Relaxed crystal structures

Sc5Ni4Cd (P4/mmm), relaxed in r2SCAN:
{"group": "P4/mmm", "cell": {"a": 3.174, "c": 16.702}, "sites": [["Sc", "1a", 0, 0, 0], ["Sc", "2g", 0, 0, 0.1867], ["Sc", "2g", 0, 0, 0.3718], ["Ni", "2h", 0.5, 0.5, 0.0933], ["Ni", "2h", 0.5, 0.5, 0.2817], ["Cd", "1d", 0.5, 0.5, 0.5]]}

Sc3Co4Si4 (Immm), no spin, relaxed in r2SCAN:
{"group": "Immm", "cell": {"a": 12.493, "b": 6.452, "c": 3.776}, "sites": [["Sc", "2d", 0.5, 0, 0.5], ["Sc", "4e", 0.1277, 0, 0], ["Co", "8n", 0.3247, 0.1942, 0], ["Si", "4f", 0.2198, 0.5, 0], ["Si", "4h", 0, 0.1886, 0.5]]}

Sc2NiB2 (Immm), relaxed in r2SCAN:
{"group": "Immm", "cell": {"a": 7.66, "b": 4.67, "c": 3.404}, "sites": [["Sc", "4f", 0.2095, 0.5, 0], ["Ni", "2a", 0, 0, 0], ["B", "4h", 0, 0.3044, 0.5]]}

Sc2NiB2 (Pmmm), relaxed in PBE:
{"group": "Pmmm", "cell": {"a": 3.146, "b": 3.459, "c": 11.423}, "sites": [["Sc", "1a", 0, 0, 0], ["Sc", "2s", 0.5, 0, 0.2373], ["Sc", "1d", 0.5, 0, 0.5], ["B", "2t", 0.5, 0.5, 0.0798], ["B", "2r", 0, 0.5, 0.1561], ["Ni", "2r", 0, 0.5, 0.3679]]}

Sc2NiSi2 (Immm), relaxed in r2SCAN:
{"group": "Immm", "cell": {"a": 8.31, "b": 5.172, "c": 3.748}, "sites": [["Sc", "4f", 0.2041, 0.5, 0], ["Ni", "2a", 0, 0, 0], ["Si", "4h", 0, 0.2571, 0.5]]}
